Relaxed structures from a DFT study of these cases:
- solid Cr(CO)6; molecular crystal, 4 formula units per primitive cell
- gaseous Cr(CO)6; 4 formula units per primitive cell

They can include metastable forms, forms that only their symmetry keeps from distorting, and reference structures, such as a clean host or a free molecule. Many lattices were held, and may come from another functional.

The crystal (Cr(CO)6), relaxed in rev-vdW-DF2 with the lattice free:
{"group": "Pnma", "cell": {"a": 11.51, "b": 10.933, "c": 6.209}, "sites": [["C", "4c", 0.0399, 0.25, 0.3029], ["C", "4c", 0.2187, 0.25, 0.8146], ["C", "8d", 0.0299, 0.1281, 0.6771], ["C", "8d", 0.225, 0.1262, 0.4424], ["Cr", "4c", 0.1284, 0.25, 0.5602], ["O", "4c", 0.0132, 0.75, 0.8556], ["O", "4c", 0.2256, 0.75, 0.4704], ["O", "8d", 0.0314, 0.554, 0.253], ["O", "8d", 0.2173, 0.5499, 0.8701]]}
